Relaxed structures: P63/mmc Ti(0001) on P-4m2 AlInAs2(112) [zincblende (110)]

20 cells of Ti(0001) on 3 of AlInAs2(112), with [10-10] along [20-1]; the film is strained by +0.2% and −2.0% in the plane and +0.6% along its normal. The learned potential PET-MAD placed the film on the substrate, for up to three pairs of terminations. DFT then relaxed up to 6 Å on each side of the interface, with the rest of the substrate held and the rest of the film rigid, and the same atoms of each slab alone.

The interface (Al33As66In33Ti100), relaxed in r2SCAN+rVV10:
232
Lattice="5.8546 8.3105 0 -11.7091 8.3105 0 0 0 46.08" pbc="T T F"
As -1.545 1.824 6.833
As -7.4 10.134 6.833
As -1.545 10.134 6.833
As -7.604 6.201 7.008
As -1.749 6.201 7.008
As 4.106 6.201 7.008
In -0.42 4.046 7.595
Al -6.288 8.14 7.64
Al -0.433 8.14 7.64
Al 5.421 8.14 7.64
In -6.275 12.356 7.595
In -0.421 12.356 7.595
In -8.762 10.237 9.111
In -2.907 10.237 9.111
In 2.947 10.237 9.111
Al -2.927 6.101 9.164
Al 2.928 6.101 9.164
As -10.25 8.08 9.158
As -4.395 8.08 9.158
As 1.459 8.08 9.158
Al -2.927 14.411 9.164
As -4.373 4.103 9.351
As 1.482 4.103 9.351
As -4.373 12.414 9.351
As -7.334 6.022 11.198
As -1.48 6.022 11.198
As -7.334 14.332 11.198
Al -0.013 4.028 11.329
In -5.879 8.201 11.334
In -0.025 8.201 11.334
Al -5.868 12.339 11.329
Al -0.013 12.339 11.329
In -5.879 16.512 11.334
As -1.504 2.053 11.367
As -7.359 10.363 11.367
As -1.504 10.363 11.367
As -4.391 3.958 13.293
As 1.464 3.957 13.293
As -4.391 12.268 13.293
In -2.927 6.125 13.382
In 2.927 6.125 13.382
Al -8.782 10.28 13.382
Al -2.927 10.28 13.382
Al 2.927 10.28 13.382
In -2.927 14.435 13.382
As -10.245 8.292 13.471
As -4.391 8.292 13.471
As 1.464 8.292 13.471
As -1.464 1.895 15.371
As -7.318 10.206 15.371
As -1.464 10.206 15.371
In 0 4.063 15.46
As -7.318 6.23 15.549
As -1.464 6.23 15.549
Al -5.855 8.218 15.46
Al 0 8.218 15.46
In -5.855 12.373 15.46
In 0 12.373 15.46
As -7.318 14.541 15.549
Al -5.855 16.529 15.46
As -10.246 8.144 17.448
As -4.391 8.144 17.448
As 1.464 8.144 17.448
Al -2.927 6.156 17.537
Al 2.927 6.156 17.537
In -8.782 10.311 17.537
In -2.927 10.311 17.537
In 2.927 10.311 17.537
Al -2.927 14.466 17.537
As -4.391 4.168 17.627
As 1.464 4.168 17.627
As -4.391 12.478 17.627
As -7.318 6.081 19.526
As -1.464 6.081 19.526
As -7.318 14.392 19.526
Al 0 4.093 19.615
In -5.855 8.249 19.615
In 0 8.249 19.615
Al -5.855 12.404 19.615
Al 0 12.404 19.615
In -5.855 16.559 19.615
As -1.464 2.106 19.704
As -7.318 10.416 19.704
As -1.464 10.416 19.704
As -4.391 4.019 21.604
As 1.464 4.019 21.604
As -4.391 12.33 21.604
In -2.927 6.187 21.693
In 2.927 6.187 21.693
Al -8.782 10.342 21.693
Al -2.927 10.342 21.693
Al 2.927 10.342 21.693
In -2.927 14.497 21.693
As -10.246 8.354 21.782
As -4.391 8.354 21.782
As 1.464 8.354 21.782
Al -0.14 0.179 23.648
Al -5.984 8.289 23.623
In -0.137 3.946 23.718
As -1.492 10.208 23.684
As -7.332 10.31 23.678
As -7.264 6.212 23.831
Al -0.001 8.249 23.782
In 0.037 12.306 23.774
In -5.828 12.446 23.754
As -7.198 14.665 23.775
As -1.782 1.95 23.907
As -1.466 6.22 23.931
As -4.479 8.195 25.495
As -10.231 8.327 25.524
As 1.624 4.359 25.682
Al -8.821 6.328 25.707
Al 2.984 6.393 25.653
As 1.515 8.367 25.739
Al -3.163 6.149 25.754
In -2.955 10.304 25.844
In -8.697 10.456 25.915
As -4.319 12.569 25.906
As -4.606 4.122 26.095
In 2.462 10.405 27.475
In 0.167 7.493 27.79
As 4.12 6.2 27.872
In -5.274 7.737 27.863
In -11.077 7.894 27.887
Al -0.48 12.5 27.923
Al -5.747 12.69 27.904
Al 1.08 4.546 28.023
As -7.936 6.487 28.043
As -2.703 6.364 28.177
As -1.7 10.098 28.185
As -7.26 10.623 28.189
As -0.548 2.549 28.295
Ti 3.251 4.742 29.942
Ti -1.583 5.034 29.93
Ti 3.385 7.739 29.903
Ti -3.551 12.818 29.908
Ti -4.346 4.142 29.983
Ti -1.533 8.11 30.022
Ti 1.008 9.449 30.011
Ti -3.828 9.855 30.038
Ti -6.652 5.723 30.123
Ti -9.253 7.369 30.148
Ti -6.569 8.635 30.107
Ti -8.964 10.239 30.087
Ti -5.906 14.437 30.078
Ti -2.255 2.283 30.179
Ti 0.953 6.416 30.242
Ti 0.159 0.756 30.341
Ti -4.127 6.986 30.272
Ti -1.085 11.278 30.314
Ti -6.063 11.517 30.293
Ti 0.632 3.561 30.39
Ti 4.086 6.216 32.242
Ti -3.396 5.329 32.308
Ti -0.897 6.567 32.292
Ti 1.803 7.957 32.335
Ti -0.566 9.452 32.347
Ti 1.925 10.8 32.315
Ti -3.003 11.253 32.291
Ti -7.915 11.601 32.345
Ti -2.575 14.045 32.268
Ti -1.181 3.669 32.398
Ti -5.874 7.086 32.428
Ti -3.136 8.38 32.394
Ti -8.161 8.723 32.359
Ti 4.338 9.077 32.398
Ti -5.497 9.876 32.371
Ti -0.152 12.57 32.432
Ti -5.181 12.937 32.389
Ti -4.969 15.745 32.45
Ti 1.234 2.008 32.497
Ti 1.559 4.988 32.472
Ti 0.255 0.717 34.71
Ti -2.087 2.379 34.71
Ti 0.548 3.625 34.71
Ti -4.428 4.041 34.71
Ti 3.183 4.872 34.71
Ti -1.794 5.288 34.71
Ti -6.77 5.703 34.71
Ti 0.841 6.534 34.71
Ti -4.136 6.95 34.71
Ti -9.112 7.365 34.71
Ti 3.475 7.781 34.71
Ti -1.501 8.196 34.71
Ti -6.478 8.612 34.71
Ti 1.133 9.443 34.71
Ti -3.843 9.858 34.71
Ti -8.819 10.274 34.71
Ti -1.208 11.105 34.71
Ti -6.185 11.521 34.71
Ti -3.55 12.767 34.71
Ti -5.892 14.429 34.71
Ti 1.194 2.058 37.084
Ti -1.148 3.72 37.084
Ti 1.487 4.967 37.084
Ti -3.489 5.382 37.084
Ti 4.122 6.213 37.084
Ti -0.855 6.629 37.084
Ti -5.831 7.044 37.084
Ti 1.78 7.875 37.084
Ti -3.197 8.291 37.084
Ti -8.173 8.706 37.084
Ti 4.414 9.122 37.084
Ti -0.562 9.537 37.084
Ti -5.539 9.953 37.084
Ti 2.072 10.784 37.084
Ti -2.904 11.2 37.084
Ti -7.88 11.615 37.084
Ti -0.269 12.446 37.084
Ti -5.246 12.862 37.084
Ti -2.611 14.108 37.084
Ti -4.953 15.77 37.084
Ti 0.244 0.698 39.266
Ti -2.098 2.36 39.266
Ti 0.536 3.607 39.266
Ti -4.44 4.022 39.266
Ti 3.171 4.853 39.266
Ti -1.805 5.269 39.266
Ti -6.782 5.684 39.266
Ti 0.829 6.515 39.266
Ti -4.147 6.931 39.266
Ti -9.124 7.346 39.266
Ti 3.464 7.762 39.266
Ti -1.513 8.177 39.266
Ti -6.489 8.593 39.266
Ti 1.122 9.424 39.266
Ti -3.855 9.839 39.266
Ti -8.831 10.255 39.266
Ti -1.22 11.086 39.266
Ti -6.196 11.502 39.266
Ti -3.562 12.748 39.266
Ti -5.904 14.41 39.266

The strained slab of P63/mmc Ti(0001) alone (Ti100), relaxed in r2SCAN+rVV10:
100
Lattice="5.8546 8.3105 0 -11.7091 8.3105 0 0 0 22.4" pbc="T T F"
Ti 0.239 0.731 6.661
Ti -2.103 2.392 6.663
Ti 0.533 3.64 6.662
Ti -4.444 4.055 6.663
Ti 3.167 4.886 6.66
Ti -1.81 5.301 6.656
Ti -6.788 5.715 6.66
Ti 0.825 6.548 6.666
Ti -4.151 6.964 6.665
Ti -9.127 7.38 6.664
Ti 3.46 7.795 6.664
Ti -1.519 8.209 6.663
Ti -6.493 8.626 6.663
Ti 1.119 9.456 6.658
Ti -3.858 9.873 6.661
Ti -8.835 10.289 6.664
Ti -1.223 11.118 6.664
Ti -6.201 11.534 6.663
Ti -3.565 12.78 6.662
Ti -5.907 14.443 6.665
Ti 1.183 2.082 8.831
Ti -1.158 3.746 8.828
Ti 1.479 4.99 8.831
Ti -3.497 5.406 8.83
Ti 4.111 6.237 8.831
Ti -0.867 6.65 8.83
Ti -5.843 7.067 8.829
Ti 1.77 7.901 8.831
Ti -3.207 8.318 8.832
Ti -8.182 8.732 8.832
Ti 4.406 9.146 8.831
Ti -0.569 9.56 8.829
Ti -5.547 9.977 8.83
Ti 2.061 10.807 8.83
Ti -2.913 11.223 8.831
Ti -7.889 11.641 8.831
Ti -0.279 12.472 8.831
Ti -5.254 12.886 8.831
Ti -2.62 14.132 8.831
Ti -4.963 15.797 8.83
Ti 0.25 0.743 11.202
Ti -2.092 2.405 11.202
Ti 0.543 3.651 11.202
Ti -4.434 4.067 11.202
Ti 3.177 4.898 11.202
Ti -1.799 5.313 11.202
Ti -6.776 5.729 11.202
Ti 0.835 6.56 11.202
Ti -4.141 6.976 11.202
Ti -9.117 7.391 11.202
Ti 3.47 7.807 11.202
Ti -1.507 8.222 11.202
Ti -6.483 8.638 11.202
Ti 1.128 9.469 11.202
Ti -3.848 9.884 11.202
Ti -8.825 10.3 11.202
Ti -1.214 11.131 11.202
Ti -6.19 11.546 11.202
Ti -3.556 12.793 11.202
Ti -5.897 14.455 11.202
Ti 1.189 2.084 13.575
Ti -1.153 3.746 13.575
Ti 1.482 4.992 13.575
Ti -3.495 5.408 13.575
Ti 4.116 6.239 13.575
Ti -0.86 6.654 13.575
Ti -5.837 7.07 13.575
Ti 1.774 7.901 13.575
Ti -3.202 8.317 13.575
Ti -8.178 8.732 13.575
Ti 4.409 9.148 13.575
Ti -0.567 9.563 13.575
Ti -5.544 9.979 13.575
Ti 2.067 10.81 13.575
Ti -2.909 11.225 13.575
Ti -7.886 11.641 13.575
Ti -0.275 12.472 13.575
Ti -5.251 12.887 13.575
Ti -2.617 14.134 13.575
Ti -4.958 15.796 13.575
Ti 0.238 0.724 15.757
Ti -2.104 2.386 15.757
Ti 0.531 3.632 15.757
Ti -4.446 4.048 15.757
Ti 3.166 4.879 15.757
Ti -1.811 5.294 15.757
Ti -6.787 5.71 15.757
Ti 0.824 6.541 15.757
Ti -4.153 6.956 15.757
Ti -9.129 7.372 15.757
Ti 3.458 7.787 15.757
Ti -1.518 8.203 15.757
Ti -6.495 8.619 15.757
Ti 1.116 9.45 15.757
Ti -3.86 9.865 15.757
Ti -8.836 10.281 15.757
Ti -1.226 11.112 15.757
Ti -6.202 11.527 15.757
Ti -3.567 12.774 15.757
Ti -5.909 14.436 15.757
